Relaxed structures from a DFT study of interstitial H in amorphous In-Ga-Zn oxide (In:Ga:Zn = 3:1:2)

They can include metastable forms and reference structures, such as a clean host or a free molecule. Learned potentials proposed many of the starting structures, and made any amorphous part.

A periodic cell (Ga12HIn36O96Zn24, charge +1), relaxed in HSE06:
169
Lattice="13.0138 0 0 0 13.0138 0 0 0 13.0138" pbc="T T T"
O 2.345 0.879 0
H 4.871 0.231 0.088
O 12.09 2.785 0.061
O 3.29 3.438 0.326
In 8.578 4.351 0.275
O 10.749 0.096 0.408
In 5.332 4.306 0.401
O 4.97 9.384 0.432
O 7.573 12.989 0.491
O 1.926 8.107 0.7
Zn 10.338 9.072 0.711
O 4.771 12.541 0.738
In 1.314 10.057 0.952
O 6.942 3.111 1.204
Zn 11.988 11.834 1.226
Ga 9.237 12.603 1.258
O 12.397 5.062 1.418
In 1.062 6.348 1.418
O 9.602 10.775 1.385
Zn 10.756 6.093 1.514
Zn 2.882 12.972 1.612
Ga 12.314 3.238 1.836
O 4.622 7.072 1.823
O 7.398 8.255 1.759
Zn 6.366 12.646 2.02
O 12.53 10.096 2.112
O 9.087 5.202 2.199
O 2.593 11.155 2.226
In 2.749 3.292 2.32
O 10.368 7.806 2.299
In 5.488 8.886 2.341
Zn 8.249 9.999 2.404
O 0.834 2.611 2.509
O 4.832 4.251 2.576
O 2.41 5.308 2.613
O 6.472 10.848 2.712
O 12.535 12.861 2.833
O 10.901 2.74 2.876
O 9.194 0.185 3.02
O 3.146 1.291 3.021
In 8.394 7.145 3.233
In 6.311 2.993 3.292
Ga 4.696 6.001 3.303
O 0.406 7.037 3.26
In 12.091 8.544 3.433
O 6.154 0.844 3.495
Zn 1.049 1.004 3.573
In 11.044 0.879 3.822
In 9.706 4.098 3.937
O 6.396 6.454 4.018
O 4.535 9.323 4.107
O 8.254 9.177 4.18
Zn 12.815 11.409 4.175
O 8.031 2.952 4.342
In 2.817 10.686 4.269
In 1.662 5.995 4.525
O 0.755 9.698 4.519
In 4.311 0.817 4.745
In 8.036 0.77 4.702
O 1.552 12.338 4.746
O 8.988 5.955 4.843
O 3.707 6.473 4.797
In 6.322 10.566 4.796
O 4.985 2.806 5.143
O 11.442 4.663 5.075
O 11.069 11.693 5.141
O 12.907 1.452 5.204
O 11.042 8.338 5.19
O 1.511 4.134 5.327
O 4.528 11.804 5.31
In 9.716 10.095 5.371
O 7.961 11.646 5.53
O 9.897 1.439 5.615
Zn 7.181 5.897 5.698
Zn 3.177 3.4 5.936
In 4.4 8.1 5.91
In 10.621 6.369 6.041
O 2.808 1.484 6.067
In 12.723 3.345 6.085
Ga 1.015 9.053 6.204
O 2.852 9.625 6.248
Ga 1.339 0.37 6.3
O 1.171 7.209 6.259
O 6.128 9.296 6.433
O 6.947 0.937 6.471
In 10.96 0.097 6.823
O 6.589 4.548 6.963
In 5.99 2.608 7.06
O 9.345 9.304 7.224
Zn 9.67 2.733 7.302
O 12.885 12.83 7.341
O 9.852 4.706 7.387
O 7.666 6.872 7.369
Ga 7.602 8.668 7.443
In 3.952 11.172 7.399
In 7.458 12.221 7.526
O 3.621 4.259 7.612
O 12.954 9.552 7.576
O 11.539 2.165 7.715
O 2.382 12.453 7.683
O 0.1 4.656 7.835
Ga 0.432 6.494 7.763
O 11.645 6.924 7.807
O 4.546 7.288 7.803
Zn 5.071 5.481 7.882
O 9.416 12.419 8.011
Zn 11.075 8.852 8.146
O 5.625 11.957 8.389
O 1.321 2.205 8.513
In 0.428 11.322 8.542
In 8.007 5.086 8.564
Zn 2.946 1.093 8.71
O 4.898 1.923 8.682
O 8.226 2.842 8.671
In 1.995 4.156 8.819
In 11.157 4.971 9.034
O 7.246 9.609 8.999
O 3.665 9.801 9.009
O 1.713 6.407 9.145
Zn 3.218 7.675 9.076
Ga 12.641 1.987 9.249
O 6.038 4.951 9.616
O 11.741 11.184 9.733
Zn 10.05 12.094 9.836
Zn 5.328 0.278 9.855
Zn 5.039 3.32 10.049
O 9.382 5.715 9.969
O 10.483 8.716 10.002
In 5.46 9.476 10.054
O 1.698 11.412 10.07
Ga 8.497 1.939 10.247
O 10.062 0.992 10.288
O 11.923 3.402 10.266
O 3.473 0.668 10.621
O 3.003 3.523 10.592
O 12.13 6.09 10.583
O 0.896 8.881 10.603
In 8.539 9.255 10.594
Ga 2.471 9.85 10.645
O 7.078 0.765 10.666
O 12.912 0.838 10.7
Zn 0.767 7.041 10.934
O 3.653 8.331 10.957
Zn 6.037 6.179 11.054
O 6.585 8.045 11.149
O 8.931 11.174 11.118
In 12.142 9.862 11.219
In 10.396 7.034 11.329
O 5.643 11.218 11.284
In 1.446 12.705 11.595
Zn 7.411 12.109 11.656
In 11.244 1.371 11.892
Ga 3.413 2.053 11.937
O 5.293 2.591 11.941
O 8.644 2.74 11.95
Zn 2.728 4.808 11.995
In 12.236 4.576 12.083
O 4.372 5.821 12.191
O 2.767 10.746 12.33
O 1.104 5.686 12.356
O 9.023 8.252 12.384
O 11.742 8.385 12.581
Zn 7.04 1.789 12.653
O 10.33 5.399 12.708
Ga 4.533 10.962 12.712
O 0.116 11.298 12.678
O 6.985 5.6 12.776
Zn 7.333 7.563 12.984
In 3.816 7.688 12.962

A periodic cell (Ga12HIn36O96Zn24, charge -1), relaxed in r2SCAN:
169
Lattice="13.0138 0 0 0 13.0138 0 0 0 13.0138" pbc="T T T"
O 12.205 2.842 0.028
O 2.166 0.763 0.086
In 8.554 4.451 0.217
O 3.355 3.21 0.358
In 5.328 4.306 0.43
O 7.595 0.02 0.539
O 10.804 0.157 0.502
O 4.706 9.632 0.5
O 1.956 8.159 0.64
Zn 10.046 9.086 0.611
O 4.676 12.884 0.566
In 1.375 10.084 0.961
Zn 12.108 11.922 1.249
O 6.953 3.172 1.263
In 1.084 6.403 1.304
Ga 9.252 12.62 1.282
O 12.388 5.119 1.379
O 9.53 10.786 1.388
Zn 10.759 6.162 1.468
O 7.35 8.357 1.646
Zn 2.865 12.933 1.663
Ga 12.352 3.293 1.813
O 4.621 7.146 1.755
Zn 6.141 12.72 1.906
O 9.068 5.262 2.117
O 12.567 10.182 2.145
O 10.268 7.866 2.238
In 2.733 3.29 2.337
In 5.411 9.003 2.283
O 2.632 11.133 2.277
Zn 8.15 10.096 2.419
O 2.413 5.35 2.535
O 4.791 4.269 2.622
O 0.8 2.687 2.673
O 10.842 2.776 2.713
O 6.391 10.946 2.73
O 12.68 12.928 2.837
O 9.218 0.176 3.046
O 3.212 1.291 2.981
O 0.343 7.092 3.138
In 8.307 7.184 3.133
Ga 4.617 6.064 3.23
In 6.271 2.985 3.322
In 12.01 8.588 3.387
O 6.167 0.83 3.502
In 11.068 0.937 3.706
Zn 1.141 1.1 3.83
In 9.675 4.091 3.849
O 6.32 6.511 3.993
Zn 12.876 11.412 4.121
O 8.171 9.213 4.171
O 4.556 9.305 4.159
In 2.849 10.665 4.321
O 7.994 2.975 4.377
In 1.574 6.037 4.423
O 0.808 9.665 4.471
In 4.317 0.781 4.749
In 8.041 0.758 4.742
O 8.909 5.918 4.69
O 3.632 6.495 4.746
In 6.345 10.557 4.844
O 1.568 12.254 4.901
O 11.389 4.725 4.994
O 11.147 11.672 5.098
O 12.616 1.448 5.17
O 4.991 2.739 5.226
O 10.939 8.352 5.161
O 1.464 4.2 5.29
O 4.556 11.779 5.345
In 9.701 10.148 5.361
O 9.874 1.496 5.58
O 2.471 1.596 5.559
Zn 7.149 5.811 5.589
O 8.014 11.636 5.564
Zn 3.147 3.415 5.821
In 4.411 8.051 5.908
In 12.655 3.384 6.004
In 10.398 6.342 6.052
O 1.109 7.236 6.156
Ga 1.006 9.075 6.173
O 2.853 9.621 6.366
Ga 1.613 0.268 6.497
O 6.913 0.824 6.544
O 6.154 9.251 6.518
In 11.264 0.23 6.642
O 6.597 4.555 6.938
O 8.059 6.799 7.117
In 6.055 2.567 7.154
Zn 9.671 2.598 7.302
O 9.285 9.431 7.285
O 9.878 4.586 7.373
Ga 7.64 8.54 7.438
O 12.817 9.543 7.45
O 0.114 12.757 7.427
O 3.648 4.142 7.502
In 4.012 11.112 7.512
Ga 0.374 6.5 7.645
In 7.676 12.198 7.634
O 2.989 12.858 7.642
O 11.627 2.181 7.713
O 0.073 4.657 7.742
O 11.574 6.89 7.73
O 4.591 7.188 7.775
Zn 5.039 5.364 7.891
O 9.688 12.747 7.911
Zn 11.041 8.78 8.008
O 1.419 2.19 8.476
In 8.035 5.064 8.514
O 8.17 2.814 8.63
O 5.739 11.639 8.564
In 1.992 4.224 8.72
In 0.214 11.135 8.678
O 5.023 1.873 8.819
Zn 3.07 1.278 9.013
In 11.211 4.962 9.004
O 1.678 6.437 8.965
Zn 3.317 7.581 9.09
H 8.137 11.155 9.105
Ga 12.739 2.002 9.232
O 7.268 8.711 9.249
O 3.742 9.663 9.153
O 6.058 4.932 9.605
O 1.851 11.476 9.799
Zn 10.044 12.36 9.778
Zn 5.446 0.155 9.89
O 9.41 5.683 9.922
O 10.612 8.775 9.904
O 11.665 11.363 9.927
In 5.627 9.661 10.035
Zn 5.013 3.295 10.179
O 12.085 3.463 10.233
O 10.132 1.207 10.329
Ga 8.482 2.009 10.268
In 8.799 9.652 10.311
O 3.081 3.665 10.376
O 0.634 9.095 10.375
O 12.166 6.21 10.539
O 7.199 0.701 10.615
Ga 2.359 9.812 10.568
O 12.989 0.842 10.672
O 3.622 0.563 10.804
Zn 0.917 7.148 10.814
O 2.887 7.973 10.947
Zn 5.834 6.13 11.039
In 10.332 7.093 11.231
O 9.24 11.371 11.337
In 12.002 9.935 11.352
O 5.797 11.278 11.366
O 5.712 8.021 11.491
In 1.525 12.65 11.495
Zn 7.558 12.149 11.737
In 11.375 1.359 11.931
O 8.55 2.82 11.948
O 5.392 2.539 12.003
Zn 2.684 4.546 11.991
In 12.274 4.667 12.037
O 8.808 8.394 12.074
O 2.76 10.805 12.168
O 1.157 5.656 12.297
O 4.26 5.689 12.268
Ga 3.792 1.523 12.44
O 10.33 5.484 12.648
O 11.542 8.396 12.626
O 6.948 5.679 12.714
Ga 4.5 11.241 12.7
O 0.14 11.304 12.672
Zn 7.067 1.787 12.761
In 3.893 7.747 12.798
Zn 7.18 7.691 12.828

A periodic cell (Ga12HIn36O96Zn24, charge -1), relaxed in HSE06:
169
Lattice="13.0138 0 0 0 13.0138 0 0 0 13.0138" pbc="T T T"
O 12.164 2.862 0.017
O 2.176 0.75 0.065
In 8.544 4.455 0.234
O 3.349 3.199 0.36
In 5.318 4.288 0.436
O 7.604 0.023 0.541
O 10.808 0.139 0.503
O 4.696 9.626 0.511
O 1.95 8.146 0.641
Zn 10.035 9.084 0.615
O 4.679 12.865 0.574
In 1.377 10.069 0.968
O 6.936 3.172 1.263
In 1.081 6.394 1.308
Zn 12.103 11.897 1.263
Ga 9.254 12.621 1.287
O 12.38 5.132 1.374
O 9.519 10.789 1.391
Zn 10.744 6.164 1.459
Zn 2.88 12.924 1.648
O 7.348 8.349 1.672
Ga 12.34 3.311 1.799
O 4.62 7.162 1.774
Zn 6.156 12.714 1.905
O 9.063 5.266 2.13
O 10.272 7.866 2.246
O 12.58 10.157 2.154
In 2.713 3.286 2.322
In 5.411 9.011 2.286
O 2.617 11.126 2.277
Zn 8.15 10.088 2.434
O 2.389 5.327 2.524
O 0.788 2.67 2.627
O 4.788 4.267 2.623
O 10.836 2.8 2.707
O 6.394 10.94 2.742
O 12.641 12.917 2.855
O 9.226 0.191 3.047
O 3.183 1.294 2.974
O 0.365 7.088 3.146
Ga 4.666 6.064 3.233
In 8.319 7.189 3.157
In 6.266 2.978 3.311
In 12.026 8.572 3.384
O 6.165 0.837 3.499
In 11.063 0.975 3.693
Zn 1.119 1.096 3.813
In 9.662 4.098 3.847
O 6.362 6.471 3.986
Zn 12.858 11.407 4.142
O 8.187 9.21 4.182
O 4.558 9.319 4.156
O 7.991 2.977 4.345
In 2.845 10.664 4.315
In 1.611 6.041 4.415
O 0.819 9.67 4.489
In 4.297 0.782 4.712
In 8.05 0.771 4.736
O 8.941 5.936 4.718
O 3.656 6.516 4.722
In 6.338 10.572 4.848
O 1.571 12.254 4.875
O 11.396 4.692 4.977
O 10.962 8.335 5.147
O 11.139 11.632 5.135
O 12.61 1.463 5.153
O 4.98 2.716 5.211
O 1.463 4.2 5.259
O 4.547 11.797 5.329
In 9.7 10.124 5.373
O 9.883 1.504 5.562
O 2.481 1.579 5.576
Zn 7.17 5.799 5.61
O 8.003 11.638 5.56
Zn 3.132 3.403 5.831
In 4.4 8.071 5.905
In 12.672 3.381 5.999
In 10.488 6.32 6.01
O 1.136 7.237 6.155
Ga 1.021 9.076 6.184
O 2.867 9.635 6.366
Ga 1.619 0.236 6.476
O 6.136 9.269 6.509
In 11.259 0.236 6.62
O 6.979 0.863 6.553
O 6.6 4.511 6.94
In 6.021 2.554 7.119
O 7.912 6.789 7.175
Zn 9.695 2.615 7.318
O 9.281 9.374 7.266
O 9.893 4.621 7.362
Ga 7.606 8.547 7.45
O 0.105 12.748 7.386
O 3.636 4.17 7.49
O 12.85 9.54 7.477
In 4.039 11.113 7.512
Ga 0.403 6.491 7.636
In 7.696 12.213 7.618
O 11.645 2.181 7.703
O 0.093 4.655 7.727
O 11.606 6.885 7.706
O 2.946 12.806 7.659
O 4.558 7.186 7.75
Zn 5.058 5.372 7.878
O 9.711 12.76 7.901
Zn 11.051 8.765 8.013
O 1.419 2.203 8.505
In 8.036 5.06 8.516
O 5.742 11.693 8.537
O 8.233 2.845 8.671
In 2.002 4.223 8.72
In 0.203 11.167 8.663
O 5.008 1.889 8.789
Zn 3.058 1.252 9.001
In 11.21 4.99 8.995
O 1.677 6.431 8.975
Zn 3.307 7.591 9.083
H 8.147 11.168 9.054
Ga 12.736 2.027 9.241
O 3.751 9.685 9.166
O 7.252 8.781 9.257
O 6.054 4.944 9.604
O 1.804 11.459 9.829
Zn 10.055 12.36 9.769
Zn 5.461 0.184 9.863
O 9.416 5.711 9.9
O 10.605 8.773 9.903
O 11.675 11.349 9.934
In 5.603 9.636 10.085
Zn 5.003 3.302 10.163
O 12.076 3.491 10.213
Ga 8.506 2.026 10.294
In 8.801 9.639 10.321
O 10.134 1.193 10.375
O 3.081 3.7 10.376
O 0.65 9.061 10.415
O 12.151 6.212 10.544
O 7.191 0.743 10.643
Ga 2.356 9.806 10.579
O 12.99 0.856 10.681
O 3.63 0.568 10.79
Zn 0.923 7.129 10.826
O 2.922 7.981 10.951
Zn 5.831 6.109 11.068
In 10.326 7.095 11.231
In 12.025 9.92 11.341
O 9.206 11.364 11.302
O 5.798 11.254 11.378
O 5.715 8.007 11.512
In 1.508 12.636 11.505
Zn 7.546 12.163 11.727
In 11.389 1.338 11.95
O 5.375 2.549 12.002
O 8.55 2.841 11.968
Zn 2.684 4.552 12.004
In 12.25 4.673 12.025
O 8.801 8.382 12.073
O 2.764 10.801 12.169
O 1.138 5.643 12.303
O 4.259 5.688 12.306
Ga 3.783 1.527 12.416
O 10.311 5.488 12.645
O 11.521 8.412 12.611
Zn 7.063 1.794 12.746
O 6.941 5.667 12.735
Ga 4.498 11.233 12.703
O 0.148 11.284 12.686
In 3.893 7.744 12.814
Zn 7.183 7.68 12.85

A periodic cell (Ga12HIn36O96Zn24, charge -1), relaxed in r2SCAN:
169
Lattice="13.0138 0 0 0 13.0138 0 0 0 13.0138" pbc="T T T"
O 12.283 2.804 0.019
O 2.134 0.731 0.131
In 8.578 4.361 0.284
O 10.761 0.088 0.389
O 3.366 3.17 0.366
In 5.346 4.237 0.43
O 4.739 9.625 0.491
O 4.638 12.869 0.607
O 7.555 12.911 0.555
O 1.972 8.142 0.661
Zn 10.158 8.985 0.701
In 1.334 10.053 0.976
Zn 12.062 11.886 1.22
O 6.957 3.091 1.276
In 1.113 6.393 1.329
Ga 9.246 12.57 1.258
O 12.424 5.125 1.369
O 9.562 10.735 1.358
Zn 10.751 6.102 1.498
O 7.332 8.311 1.72
Zn 2.825 12.908 1.716
Ga 12.407 3.308 1.792
O 4.609 7.153 1.797
Zn 6.108 12.683 1.942
O 9.061 5.237 2.173
O 12.554 10.167 2.193
O 10.31 7.806 2.313
In 5.401 9.007 2.301
O 2.625 11.089 2.293
In 2.763 3.282 2.353
Zn 8.166 10.051 2.394
O 10.846 2.854 2.629
O 4.809 4.283 2.607
O 2.422 5.331 2.579
O 0.826 2.688 2.682
O 6.414 10.918 2.744
O 12.691 12.921 2.772
O 9.248 0.187 2.976
O 3.211 1.277 3.02
O 0.38 7.077 3.167
In 8.319 7.154 3.189
In 6.269 2.997 3.33
Ga 4.621 6.061 3.265
O 6.185 0.837 3.488
In 12.037 8.547 3.457
In 11.11 1.007 3.554
Zn 1.194 1.087 3.829
In 9.707 4.063 3.934
O 6.31 6.524 4.067
Zn 12.889 11.388 4.06
O 8.202 9.216 4.18
O 4.582 9.296 4.193
O 7.98 3.007 4.374
In 2.863 10.638 4.35
In 1.581 6.028 4.474
O 0.821 9.647 4.514
In 8.108 0.819 4.68
In 4.393 0.776 4.769
O 8.912 5.901 4.754
O 3.635 6.485 4.786
In 6.393 10.527 4.86
O 1.577 12.252 4.871
O 11.409 4.767 5.044
O 12.689 1.491 5.101
O 11.191 11.626 5.085
O 4.988 2.784 5.194
O 10.941 8.324 5.209
O 9.993 1.607 5.332
O 1.481 4.194 5.356
In 9.736 10.127 5.362
O 4.587 11.761 5.356
O 8.056 11.676 5.513
O 2.574 1.552 5.639
Zn 7.167 5.846 5.664
Zn 3.167 3.41 5.813
In 4.465 8.035 5.929
In 12.651 3.403 6.035
In 10.37 6.346 6.141
O 1.069 7.219 6.203
Ga 1.01 9.06 6.22
In 11.365 0.31 6.425
O 6.857 0.907 6.413
O 2.874 9.595 6.392
Ga 1.671 0.213 6.495
O 6.202 9.25 6.567
O 6.622 4.562 6.984
In 5.98 2.596 7.165
O 8.122 6.834 7.202
O 9.308 9.535 7.314
O 9.87 4.469 7.424
O 0.119 12.766 7.388
Zn 9.674 2.401 7.489
O 3.738 4.078 7.519
O 12.812 9.521 7.503
In 4.106 11.069 7.516
In 7.658 12.316 7.497
O 9.636 0.257 7.626
Ga 7.704 8.59 7.563
O 11.707 2.188 7.687
Ga 0.333 6.526 7.717
O 2.953 12.737 7.711
O 0.075 4.672 7.798
O 11.528 6.917 7.827
O 4.615 7.189 7.81
Zn 5.064 5.374 7.945
Zn 10.978 8.83 8.158
O 1.474 2.196 8.499
O 5.832 11.696 8.496
In 8.053 4.996 8.56
O 8.101 2.751 8.747
In 2.042 4.234 8.697
In 0.236 11.162 8.652
O 5.05 1.794 8.856
Zn 3.091 1.221 9.017
In 11.202 4.906 9.035
O 1.697 6.439 8.985
Zn 3.317 7.6 9.098
Ga 12.795 1.999 9.22
O 3.779 9.674 9.193
O 8.474 11.617 9.324
Zn 10.269 12.517 9.317
O 7.373 8.844 9.36
O 6.064 4.891 9.643
O 11.587 11.294 9.831
O 1.803 11.442 9.865
H 8.002 12.282 9.893
Zn 5.436 0.064 9.966
O 9.416 5.626 9.967
O 10.454 8.844 10.052
In 5.642 9.576 10.134
Zn 5.018 3.241 10.194
O 10.091 1.119 10.325
O 12.048 3.389 10.271
Ga 8.432 1.907 10.354
O 3.11 3.694 10.372
O 0.644 9.031 10.368
O 12.952 0.78 10.627
O 12.163 6.178 10.552
Ga 2.354 9.791 10.594
O 7.244 0.492 10.745
O 3.565 0.548 10.838
In 8.713 9.806 10.77
Zn 0.938 7.109 10.851
O 2.927 7.976 10.972
Zn 5.849 6.071 11.086
In 10.322 7.047 11.263
In 12.02 9.875 11.317
O 5.56 11.326 11.307
In 1.485 12.643 11.532
O 5.759 7.951 11.563
In 11.356 1.397 11.891
Zn 7.431 11.8 11.932
O 5.408 2.463 12.012
O 8.601 2.693 12.035
Zn 2.702 4.527 12.003
In 12.292 4.651 12.053
O 2.67 10.766 12.234
O 1.18 5.642 12.306
O 4.273 5.661 12.316
O 8.883 8.213 12.298
Ga 3.779 1.476 12.476
O 11.634 8.349 12.648
O 10.34 5.4 12.68
O 6.966 5.579 12.749
Ga 4.392 11.233 12.744
O 0.076 11.256 12.655
Zn 7.063 1.68 12.803
In 3.91 7.721 12.832
Zn 7.199 7.573 12.931

A periodic cell (Ga12HIn36O96Zn24, charge -1), relaxed in HSE06:
169
Lattice="13.0138 0 0 0 13.0138 0 0 0 13.0138" pbc="T T T"
O 12.238 2.825 0.004
O 2.149 0.716 0.104
In 8.57 4.358 0.303
O 10.77 0.066 0.401
O 3.365 3.153 0.369
In 5.334 4.218 0.444
O 4.726 9.621 0.501
O 4.644 12.853 0.606
O 7.559 12.907 0.552
O 1.961 8.129 0.658
Zn 10.133 8.982 0.693
In 1.343 10.041 0.977
Zn 12.055 11.847 1.235
O 6.932 3.089 1.285
In 1.101 6.385 1.328
Ga 9.244 12.562 1.253
O 12.409 5.138 1.358
O 9.554 10.733 1.368
Zn 10.732 6.11 1.483
O 7.331 8.305 1.749
Zn 2.84 12.901 1.695
Ga 12.389 3.326 1.774
O 4.611 7.17 1.818
Zn 6.123 12.674 1.944
O 9.056 5.241 2.18
O 12.574 10.139 2.202
In 2.736 3.279 2.336
O 10.309 7.809 2.315
In 5.404 9.019 2.303
O 2.612 11.085 2.293
Zn 8.17 10.046 2.418
O 0.808 2.666 2.624
O 10.841 2.87 2.624
O 4.801 4.284 2.615
O 2.389 5.308 2.558
O 6.417 10.913 2.76
O 12.65 12.903 2.791
O 9.243 0.191 2.963
O 3.17 1.279 3.014
O 0.393 7.075 3.171
In 8.33 7.161 3.213
In 6.257 2.992 3.329
Ga 4.675 6.066 3.27
O 6.169 0.842 3.485
In 11.096 1.027 3.531
In 12.046 8.532 3.451
Zn 1.154 1.075 3.798
In 9.697 4.072 3.922
O 6.35 6.487 4.064
Zn 12.873 11.377 4.084
O 8.213 9.217 4.198
O 4.583 9.309 4.189
O 7.986 3.005 4.328
In 2.86 10.64 4.345
In 1.614 6.034 4.458
O 0.835 9.651 4.529
In 4.359 0.775 4.729
In 8.114 0.831 4.661
O 8.938 5.915 4.774
O 3.655 6.509 4.758
O 1.58 12.254 4.847
In 6.386 10.542 4.871
O 11.406 4.735 5.029
O 12.688 1.501 5.093
O 11.185 11.585 5.127
O 4.97 2.766 5.175
O 10.956 8.307 5.193
O 10.002 1.575 5.293
O 1.471 4.191 5.306
O 4.577 11.78 5.337
In 9.734 10.102 5.383
O 8.041 11.681 5.52
O 2.594 1.536 5.671
Zn 7.188 5.841 5.688
Zn 3.14 3.401 5.825
In 4.447 8.058 5.928
In 12.662 3.401 6.027
In 10.437 6.32 6.111
O 1.101 7.221 6.198
Ga 1.027 9.062 6.228
In 11.357 0.316 6.402
O 6.948 0.982 6.418
O 2.888 9.61 6.393
Ga 1.668 0.189 6.473
O 6.182 9.262 6.559
O 6.626 4.528 6.992
In 5.936 2.596 7.119
O 8.018 6.823 7.246
O 9.301 9.475 7.306
O 9.888 4.502 7.424
O 0.106 12.759 7.351
O 3.715 4.121 7.5
O 12.851 9.514 7.531
In 4.128 11.078 7.521
In 7.675 12.367 7.48
O 9.67 0.275 7.637
Zn 9.702 2.408 7.558
Ga 7.667 8.588 7.577
O 11.728 2.195 7.68
Ga 0.36 6.52 7.702
O 2.901 12.685 7.724
O 0.1 4.675 7.779
O 11.556 6.913 7.799
O 4.582 7.187 7.784
Zn 5.082 5.382 7.939
Zn 10.982 8.812 8.164
O 5.83 11.809 8.422
O 1.48 2.212 8.527
In 8.058 4.996 8.566
In 0.231 11.191 8.633
In 2.049 4.239 8.704
O 5.035 1.825 8.819
O 8.179 2.79 8.818
Zn 3.088 1.199 8.993
In 11.206 4.94 9.028
O 1.692 6.442 8.995
Zn 3.303 7.612 9.085
Ga 12.799 2.028 9.228
O 3.801 9.696 9.202
O 8.467 11.634 9.288
Zn 10.263 12.515 9.338
O 7.338 8.89 9.365
O 6.063 4.906 9.643
O 11.609 11.3 9.838
Zn 5.454 0.084 9.939
O 9.425 5.663 9.944
O 1.764 11.419 9.885
H 7.988 12.278 9.862
O 10.45 8.855 10.053
Zn 5.012 3.249 10.179
O 12.056 3.426 10.245
In 5.611 9.509 10.213
O 10.106 1.102 10.379
Ga 8.461 1.912 10.399
O 3.117 3.737 10.372
O 0.664 9.002 10.419
O 12.971 0.804 10.638
O 12.145 6.188 10.558
Ga 2.358 9.785 10.605
O 7.249 0.506 10.745
O 3.582 0.548 10.817
In 8.708 9.808 10.763
Zn 0.935 7.093 10.861
O 2.982 7.993 10.974
Zn 5.847 6.038 11.123
In 10.311 7.059 11.261
In 12.035 9.871 11.304
O 5.569 11.295 11.303
In 1.481 12.627 11.532
O 5.764 7.919 11.606
In 11.388 1.354 11.918
Zn 7.443 11.811 11.911
O 5.397 2.466 12.009
Zn 2.701 4.527 12.019
In 12.263 4.658 12.038
O 8.594 2.696 12.074
O 2.679 10.766 12.233
O 1.16 5.628 12.308
O 8.869 8.205 12.288
O 4.269 5.655 12.361
Ga 3.78 1.472 12.452
O 11.607 8.372 12.632
O 10.317 5.404 12.673
O 0.087 11.24 12.666
Ga 4.401 11.226 12.734
Zn 7.052 1.682 12.81
O 6.958 5.557 12.777
In 3.906 7.712 12.856
Zn 7.211 7.55 12.964
